Relaxed point defects in CaVSiO5 (P21/c)

Each is one defect in a periodic cell, named by the atoms that it adds and removes. Nearby atoms may have rearranged, and its site needn't be the most stable one. Unless it was free, the lattice is the bulk crystal's, which may come from another functional.

One O vacancy (Ca12O59Si12V12), relaxed in r2SCAN+U:
95
Lattice="6.5327 -8.669 -0.0263 2.7891 8.669 -6.3942 -2.7891 17.3379 6.3942" pbc="T T T"
Ca 3.753 5.08 -4.867
Si 6.978 3.752 -4.807
Si 3.702 8.1 -4.796
Ca 6.909 0.758 -4.681
O 5.914 4.682 -3.987
O 2.645 9.006 -3.933
O 4.461 7.066 -3.789
O 7.712 2.766 -3.742
V 3.036 2.254 -3.247
V 6.258 6.461 -3.158
V 3.034 10.86 -3.223
V 6.208 -2.192 -3.058
O 1.609 14.623 -2.672
O 4.824 1.587 -2.638
O 1.539 5.953 -2.59
O 4.811 10.256 -2.579
O 6.628 8.325 -2.457
O 3.404 12.692 -2.463
O 6.628 -0.339 -2.433
O 3.391 4.034 -2.4
Ca 5.635 3.603 -1.662
O 2.436 18.939 -1.664
O 5.598 -2.763 -1.589
Si 5.581 0.597 -1.586
O 2.301 1.607 -1.566
Si 2.311 4.938 -1.575
O 5.658 5.925 -1.645
Ca 2.335 8.015 -1.64
Si 5.583 9.227 -1.584
O 2.325 10.317 -1.609
Si 2.34 13.612 -1.625
Ca 2.293 16.642 -1.595
O 5.587 14.486 -1.543
Ca 5.417 12.193 -1.331
O 1.283 12.709 -0.764
O 4.535 16.947 -0.84
O 1.261 21.346 -0.779
O 4.544 -0.337 -0.736
O 1.278 4.01 -0.709
O 4.546 8.319 -0.674
O 6.356 -7.135 -0.594
O 3.078 -2.731 -0.625
O 6.345 1.62 -0.578
O 6.375 10.227 -0.569
O 3.102 14.626 -0.59
O 3.075 5.967 -0.533
V 4.88 6.456 -0.083
V 1.662 2.117 -0.046
V 1.63 10.878 -0.012
V 1.634 19.5 -0.018
V 4.845 -2.14 0.096
V 4.805 15.269 0.158
O 3.531 11.47 0.523
O 0.138 24.449 0.549
O 3.407 2.718 0.61
O 0.182 7.028 0.579
O 3.42 20.054 0.585
O 5.23 -4.002 0.72
O 5.242 4.648 0.674
O 2.015 9.004 0.666
O 0.026 15.725 0.724
O 1.937 17.63 0.738
O 1.994 0.335 0.768
O 5.252 13.418 0.817
Si 1.004 8.06 1.533
O 4.204 -1.581 1.568
Ca 4.215 0.722 1.616
O 0.885 2.704 1.609
Si 4.232 3.73 1.577
Ca 0.959 5.004 1.554
O 1.032 11.389 1.563
Si 4.186 12.482 1.632
Ca 0.894 13.693 1.628
O 4.183 15.796 1.624
Si 0.88 16.772 1.646
O 0.848 20.095 1.639
Ca 4.1 9.511 1.711
O 3.211 4.723 2.391
O 1.972 7.055 2.409
O 3.101 13.398 2.433
O -0.033 8.92 2.455
O -0.183 17.703 2.476
O 5.038 2.718 2.551
O 4.892 11.48 2.708
O 1.665 15.767 2.668
V 0.277 10.765 3.218
V 3.43 6.342 3.438
O 2.168 10.202 3.655
O -1.222 14.59 3.689
O 3.884 8.226 3.903
O 0.617 12.665 3.917
Si 2.838 9.198 4.752
Ca 2.828 12.238 4.778
Si -0.459 13.566 4.75
Ca -0.411 16.635 4.758
